Relaxed point defects in BiS2 (C2/m)

Each is one defect in a periodic cell, named by the atoms that it adds and removes. Nearby atoms may have rearranged, and its site needn't be the most stable one. Unless it was free, the lattice is the bulk crystal's, which may come from another functional.

Pb in place of one S atom (Bi16PbS31, charge -2), loosely relaxed in r2SCAN+rVV10:
48
Lattice="-7.9176 -6.0319 -0.0345 0.9418 -6.0319 9.0553 -6.9757 4.0213 9.0208" pbc="T T T"
S -7 -4.005 3.223
Bi -8.898 -6.061 3.432
Pb -4.62 -6.138 3.783
S -4.498 -2.135 4.223
S -10.432 -4.007 4.737
S -2.562 -1.982 4.853
Bi -5.964 -0.042 5.486
Bi -5.861 -4.159 5.691
Bi -5.922 -7.835 5.85
S -8.083 -6.007 5.92
S -7.981 -1.841 5.853
S -0.021 -4.071 5.987
S -11.284 -2.025 7.445
S -3.398 -8.03 7.588
S -3.369 -3.991 7.605
S -3.385 0.016 7.628
Bi -1.532 -5.995 7.937
Bi -9.419 -8 8.018
Bi -9.419 -4.029 7.979
Bi -9.419 0.017 7.974
S -6.075 -10.033 8.531
S -6.012 -6.003 8.524
S -6.069 1.868 8.534
S -6.021 -1.977 8.567
S -7.869 -5.995 9.445
S -7.898 -1.971 9.444
S -7.914 -10.067 9.471
S -7.921 2.013 9.454
Bi -12.52 -2.03 9.734
Bi -4.433 -8.047 10.024
Bi -4.462 -4.014 10.038
Bi -4.484 -0.007 10.04
S -10.537 -8.049 10.449
S -10.56 -4.007 10.38
S -10.608 -0.047 10.374
S -2.632 -6.05 10.458
S -5.988 -6.009 12.116
S -6.033 -2.029 12.154
S -14.029 -4.059 12.285
Bi -7.956 -8.051 12.485
Bi -8.007 -4.016 12.615
Bi -8.007 -0.033 12.642
S -3.519 -3.948 13.191
S -11.515 -5.831 13.321
S -9.56 -6.132 13.872
S -9.292 -2.094 13.971
Bi -4.987 -1.928 14.541
S -6.893 -4.087 14.954

Pb in place of one S atom (Bi16PbS31), relaxed in r2SCAN+rVV10:
48
Lattice="-7.9176 -6.0319 -0.0345 0.9418 -6.0319 9.0553 -6.9757 4.0213 9.0208" pbc="T T T"
S -7.056 -4.01 3.298
Bi -8.932 -6.011 3.41
Pb -4.649 -5.821 3.491
S -4.517 -2.322 4.267
S -10.429 -4.028 4.774
S -2.578 -2.038 4.84
Bi -5.972 -0.123 5.477
Bi -6.099 -7.997 5.743
S -8.133 -6.124 5.936
Bi -6.013 -4.319 5.88
S 0.044 -3.971 5.943
S -7.993 -1.874 5.917
S -11.227 -1.989 7.347
S -3.403 -8.049 7.619
S -3.416 -4.039 7.582
S -3.398 0.017 7.647
Bi -1.566 -6.047 8.033
Bi -9.415 -4.055 8.044
Bi -9.404 0.007 7.985
Bi -9.515 -8.04 8.069
S -6.109 -9.91 8.531
S -6.076 -6.075 8.531
S -6.085 1.846 8.501
S -6.041 -1.951 8.585
S -7.934 -10.069 9.49
S -7.921 -6.03 9.477
Bi -12.593 -2.054 9.515
S -7.908 -1.986 9.485
S -7.896 2.043 9.482
Bi -4.512 -4.013 9.981
Bi -4.44 -8.045 10.073
Bi -4.482 -0.028 10.066
S -10.62 -3.945 10.387
S -10.594 -0.012 10.392
S -10.596 -8.076 10.479
S -2.637 -6.018 10.471
S -5.995 -6.06 12.116
S -13.85 -3.906 12.219
S -5.973 -1.976 12.152
Bi -7.954 -3.936 12.51
Bi -7.998 -7.994 12.557
Bi -7.984 0.001 12.575
S -3.5 -4.011 13.213
S -11.466 -5.911 13.264
S -9.509 -5.928 13.845
S -9.308 -1.994 13.838
Bi -4.942 -2.026 14.536
S -6.875 -4.082 14.891

Pb in place of one S atom (Bi16PbS31, charge +2), loosely relaxed in r2SCAN+rVV10:
48
Lattice="-7.9176 -6.0319 -0.0345 0.9418 -6.0319 9.0553 -6.9757 4.0213 9.0208" pbc="T T T"
S -6.951 -3.999 3.17
Bi -8.962 -5.98 3.459
S -4.459 -5.998 4.184
S -4.472 -2.055 4.18
S -10.466 -3.955 4.788
S -2.577 -1.872 4.926
Bi -6.009 -7.972 5.517
Bi -5.983 -0.025 5.535
Bi -5.921 -4.003 5.607
S -7.945 -5.988 5.881
S -7.918 -1.969 5.909
S 0.024 -4.021 5.988
S -11.546 -2.119 7.458
S -3.474 -7.865 7.561
S -3.173 -4.115 7.629
S -3.258 -0.002 7.577
Bi -9.834 0.119 7.569
Bi -9.513 -4.144 7.89
Bi -9.3 -8.045 8.136
Bi -1.485 -5.992 8.203
S -5.593 -2.043 8.322
S -6.007 -5.984 8.538
S -6.029 1.872 8.524
S -6.048 -10.084 8.565
S -7.779 1.221 9.425
S -7.864 -5.896 9.456
S -7.856 -10.016 9.555
Pb -7.763 -1.657 9.66
Bi -4.487 -8.045 10.041
Bi -4.443 -3.983 9.972
Bi -12.456 -2.013 9.964
Bi -4.358 0.018 9.969
S -10.614 -0.04 10.255
S -10.498 -3.937 10.377
S -10.475 -8.024 10.494
S -2.62 -6.101 10.563
S -6.269 -2.007 11.925
S -14.012 -4.008 12.137
S -6.034 -6.017 12.168
Bi -7.941 -8.064 12.475
Bi -8.04 -4.062 12.559
Bi -8.106 0.127 12.722
S -11.582 -6.103 13.244
S -3.555 -3.924 13.265
S -9.625 -6.134 13.81
S -9.519 -2.048 13.909
Bi -4.949 -2.035 14.802
S -7.011 -4.075 14.945

Pb in place of one S atom (Bi16PbS31, charge +4), loosely relaxed in r2SCAN+rVV10:
48
Lattice="-7.9176 -6.0319 -0.0345 0.9418 -6.0319 9.0553 -6.9757 4.0213 9.0208" pbc="T T T"
S -7.014 -4.043 3.148
Bi -8.893 -6.06 3.234
S -4.63 -2.096 4.123
S -4.504 -6.034 4.201
S -10.659 -4.145 4.656
S -2.711 -1.886 4.775
Bi -6.202 0.003 5.478
Bi -5.992 -8.04 5.602
Bi -5.958 -4.023 5.558
S -8.125 -6.033 5.802
S -7.979 -2.016 5.9
S -0.028 -4.005 6.033
Pb -10.739 -5.977 6.589
S -3.401 -8.035 7.591
S -3.29 -3.975 7.602
S -11.211 -2.036 7.577
Bi -1.558 -6.128 8.095
Bi -9.471 0.094 8.056
Bi -9.214 -8.308 8.316
Bi -9.142 -3.692 8.295
S -6.002 -6.075 8.49
S -5.891 -1.917 8.549
S -5.984 -10.107 8.554
S -5.941 1.902 8.59
S -7.825 -5.96 9.456
S -7.719 -1.824 9.503
S -7.82 1.99 9.468
S -7.78 -10.105 9.568
Bi -4.494 -4.062 9.924
Bi -4.478 -8.064 10.006
Bi -12.345 -2.025 9.955
S -10.597 -8.004 10.494
S -2.642 -6.05 10.496
S -10.541 -4.09 10.469
S -10.529 -0.007 10.456
Bi -4.627 -0.011 10.502
S -6.184 -6.087 12.132
S -13.986 -4.067 12.18
S -6.088 -1.877 12.223
Bi -8.137 -4.021 12.441
Bi -7.995 -8.032 12.499
Bi -8.054 -0.044 12.682
S -3.733 -3.965 13.127
S -11.476 -6.003 13.276
S -9.515 -5.967 13.821
S -9.563 -2.099 13.912
Bi -5.06 -2.022 14.689
S -7.009 -4.002 14.878

Pb in place of one S atom (Bi16PbS31, charge -1, atomic moments summing to 0.7 μB), loosely relaxed in r2SCAN+rVV10:
48
Lattice="-7.9176 -6.0319 -0.0345 0.9418 -6.0319 9.0553 -6.9757 4.0213 9.0208" pbc="T T T"
S -7.014 -4.025 3.246
Bi -8.916 -6.052 3.402
Pb -4.627 -6.019 3.646
S -4.496 -2.215 4.236
S -10.432 -4.024 4.741
S -2.56 -1.998 4.848
Bi -5.951 -0.077 5.47
Bi -5.968 -7.849 5.799
Bi -5.974 -4.221 5.778
S -8.108 -6.05 5.923
S -7.969 -1.875 5.866
S 0.014 -4.035 5.972
S -11.257 -2.006 7.387
S -3.394 -8.044 7.603
S -3.391 -4.009 7.591
S -3.386 0.013 7.639
Bi -9.467 -8.026 8.044
Bi -1.541 -6.007 7.956
Bi -9.419 -4.036 8.012
Bi -9.403 0.014 7.991
S -6.089 -9.966 8.523
S -6.037 -6.042 8.521
S -6.076 1.849 8.513
S -6.026 -1.983 8.57
S -7.921 -10.076 9.476
S -7.889 -6.012 9.455
S -7.898 -1.982 9.463
S -7.91 2.042 9.459
Bi -12.555 -2.031 9.615
Bi -4.472 -4.014 10.015
Bi -4.426 -8.05 10.052
Bi -4.493 -0.014 10.051
S -2.625 -6.041 10.449
S -10.591 -3.986 10.38
S -10.608 -0.053 10.374
S -10.562 -8.06 10.465
S -5.991 -6.036 12.111
S -6.001 -2.002 12.148
S -13.962 -4.012 12.26
Bi -7.974 -8.046 12.503
Bi -7.975 -3.982 12.567
Bi -7.988 -0.029 12.629
S -3.511 -3.972 13.192
S -11.48 -5.847 13.295
S -9.518 -6.05 13.852
S -9.314 -2.068 13.923
Bi -4.97 -1.95 14.535
S -6.873 -4.08 14.922

Pb in place of one S atom (Bi16PbS31, charge +1, atomic moments summing to 0.6 μB), relaxed in r2SCAN+rVV10:
48
Lattice="-7.9176 -6.0319 -0.0345 0.9418 -6.0319 9.0553 -6.9757 4.0213 9.0208" pbc="T T T"
S -7.051 -3.982 3.227
Bi -8.93 -6.022 3.44
Pb -4.574 -5.763 3.48
S -4.472 -2.225 4.22
S -10.423 -4.032 4.797
S -2.539 -2.049 4.841
Bi -5.947 -0.069 5.482
Bi -6.099 -8.095 5.685
Bi -6.1 -4.072 5.8
S -8.04 -6.08 5.923
S 0.054 -3.956 5.906
S -7.967 -1.963 5.903
S -11.235 -2.012 7.36
S -3.391 -8.059 7.629
S -3.421 -4.036 7.598
S -3.392 0.039 7.659
Bi -9.416 0.012 8.016
Bi -9.512 -8.045 8.066
Bi -1.575 -6.046 8.072
Bi -9.425 -4.061 8.116
S -6.117 -9.889 8.511
S -6.116 1.814 8.503
S -6.094 -6.039 8.573
S -6.053 -2.008 8.59
S -7.936 -10.04 9.483
S -7.934 -6.05 9.528
Bi -12.653 -2.066 9.479
S -7.906 -1.97 9.518
S -7.918 2.033 9.5
Bi -4.533 -4.027 9.994
Bi -4.491 -8.012 10.058
Bi -4.491 -0.035 10.073
S -10.669 -3.924 10.442
S -10.636 -0.045 10.411
S -10.59 -8.069 10.47
S -2.639 -6.029 10.485
S -6.004 -6.078 12.138
S -13.833 -3.912 12.188
S -5.965 -1.999 12.167
Bi -8.02 -8.007 12.512
Bi -7.948 -3.961 12.497
Bi -7.95 0.001 12.51
S -3.489 -4.035 13.224
S -11.443 -6.006 13.264
S -9.263 -1.975 13.817
S -9.492 -5.953 13.861
Bi -4.938 -2.07 14.556
S -6.895 -4.115 14.892

Pb in place of one S atom (Bi16PbS31, charge +3, atomic moments summing to 0.7 μB), loosely relaxed in r2SCAN+rVV10:
48
Lattice="-7.9176 -6.0319 -0.0345 0.9418 -6.0319 9.0553 -6.9757 4.0213 9.0208" pbc="T T T"
S -6.955 -3.994 3.17
Bi -8.979 -5.982 3.475
S -4.488 -6.001 4.183
S -4.47 -2.056 4.176
S -10.476 -3.96 4.803
S -2.58 -1.875 4.929
Bi -6.03 -7.965 5.523
Bi -5.977 -0.029 5.52
Bi -5.931 -3.978 5.613
S -7.951 -5.981 5.89
S -7.921 -1.97 5.92
S 0.024 -4.017 5.997
S -11.536 -2.083 7.472
Bi -9.834 0.142 7.537
S -3.461 -7.834 7.551
S -3.153 -4.11 7.632
S -3.29 -0.013 7.593
Bi -9.531 -4.148 7.848
Bi -9.322 -8.047 8.117
Bi -1.458 -5.983 8.212
S -5.562 -2.072 8.307
S -6.023 -6.008 8.544
S -6.021 1.892 8.535
S -6.034 -10.062 8.578
S -7.743 1.213 9.408
S -7.861 -5.823 9.457
S -7.842 -9.978 9.556
Pb -7.737 -1.675 9.622
Bi -4.484 -8.026 10.047
Bi -4.421 -3.963 9.983
Bi -12.411 -1.974 10
Bi -4.33 0.021 10.006
S -10.587 -0.026 10.263
S -10.488 -3.934 10.375
S -10.465 -8.026 10.501
S -2.589 -6.103 10.569
S -6.292 -2.009 11.886
S -14.037 -4.018 12.133
S -6.027 -6.034 12.157
Bi -7.937 -8.076 12.489
Bi -8.023 -4.079 12.532
Bi -8.107 0.124 12.727
S -11.587 -6.097 13.283
S -3.565 -3.906 13.286
S -9.623 -6.127 13.809
S -9.543 -2.071 13.863
S -7.001 -4.06 14.936
Bi -4.926 -2.031 14.859
